Relaxed surfaces of La2Sn2O7 (Fd-3m)

Miller indices refer to the conventional cell with roughly a = 10.7 Å. A slab's termination, or an adsorbate's site, needn't be the most stable one. Unless it was free, the lattice is the bulk crystal's, which may come from another functional.

A (210) slab (20 La, 70 O and 20 Sn atoms), relaxed in r2SCAN with the first 40 atoms held:
110
Lattice="10.728 0 0 -5.364 11.9942 0 0 0 28.8337" pbc="T T F"
O -1.341 5.614 12.185
O 1.341 4.964 12.401
O -4.507 11.395 12.618
O -1.341 11.395 12.618
O 1.825 11.395 12.618
O 6.705 5.83 12.834
O 4.023 5.181 13.051
Sn 2.682 3.598 13.217
La 8.046 3.598 13.217
La 0 9.595 13.217
Sn 5.364 9.595 13.217
O 1.341 2.016 13.384
O 9.387 1.366 13.601
O -1.825 7.796 13.817
O 1.341 7.796 13.817
O 4.507 7.796 13.817
O 4.023 2.232 14.034
O 6.705 1.583 14.25
La 2.682 0 14.417
Sn 8.046 0 14.417
La 0 5.997 14.417
Sn 5.364 5.997 14.417
O 4.023 10.412 14.583
O -4.023 9.762 14.8
O -1.341 4.198 15.017
O 1.825 4.198 15.017
O 6.221 4.198 15.017
O 1.341 10.628 15.233
O -1.341 9.979 15.45
La 0 2.399 15.616
Sn 5.364 2.399 15.616
Sn -2.682 8.396 15.616
La 2.682 8.396 15.616
O 6.705 6.813 15.783
O 4.023 6.164 15.999
O 1.341 0.6 16.216
O 4.507 0.6 16.216
O 8.903 0.6 16.216
O -1.341 7.03 16.432
O 1.341 6.38 16.649
O 1.779 1.594 7.971
O 0.853 7.711 7.978
La 0.22 0.163 8.499
La 2.275 5.655 8.487
O 3.948 3.961 8.863
O -4.036 10.322 8.975
O 3.78 10.255 9.084
O -1.456 4.378 9.405
Sn 2.764 2.366 9.561
La 8.297 2.423 9.692
O 1.38 3.951 9.65
Sn 0.178 8.206 9.693
La 5.33 8.602 9.741
O 3.777 6.685 9.945
O 6.922 0.406 10.047
O 3.951 0.729 9.966
O 6.798 6.68 10.263
O 0.875 6.494 10.414
O 1.35 1.067 10.517
O 9.51 0.459 10.631
La 5.265 4.867 10.689
La -2.683 10.936 10.736
Sn 2.729 10.893 10.699
Sn -0.085 4.692 10.838
O -1.397 8.547 10.892
O 1.323 9.28 10.94
O 6.789 3.117 11.236
O 3.56 3.025 11.434
O -0.88 2.969 11.613
La 5.406 1.175 11.73
O 3.984 9.44 11.703
Sn -2.769 7.144 11.884
O 6.753 8.841 11.909
La 2.713 7.141 11.983
Sn 0.035 1.192 12.052
La 5.306 10.764 16.64
Sn 2.673 4.768 16.733
Sn 0.038 10.831 16.789
La 8.053 4.894 16.94
O 4.048 3.224 16.993
O 6.684 2.527 17.346
O -3.719 8.992 17.428
O 0.801 9.031 17.431
O 1.38 3.327 17.623
O 3.893 9.066 17.59
Sn 8.057 1.138 17.885
La 5.265 7.116 18.006
Sn -0.09 7.249 18.028
La 2.828 1.183 18.186
O 9.235 2.791 18.221
O 1.446 11.603 18.201
O -1.36 11.002 18.287
O -0.703 5.328 18.508
O 3.508 5.276 18.577
O 6.565 5.418 18.583
O 4.119 11.841 18.615
Sn -2.56 9.628 18.909
La 5.273 3.552 19.119
Sn 0.164 3.637 19.173
O -1.578 8.037 19.308
La 2.602 9.676 19.393
O -3.864 11.052 19.458
O 1.186 7.567 19.58
O 4.08 1.944 19.767
O 0.613 1.801 20.04
Sn 2.439 6.141 20.031
O 3.859 7.478 20.184
Sn 5.244 11.978 20.238
O 1.358 4.584 20.533
O 4.044 10.788 21.127
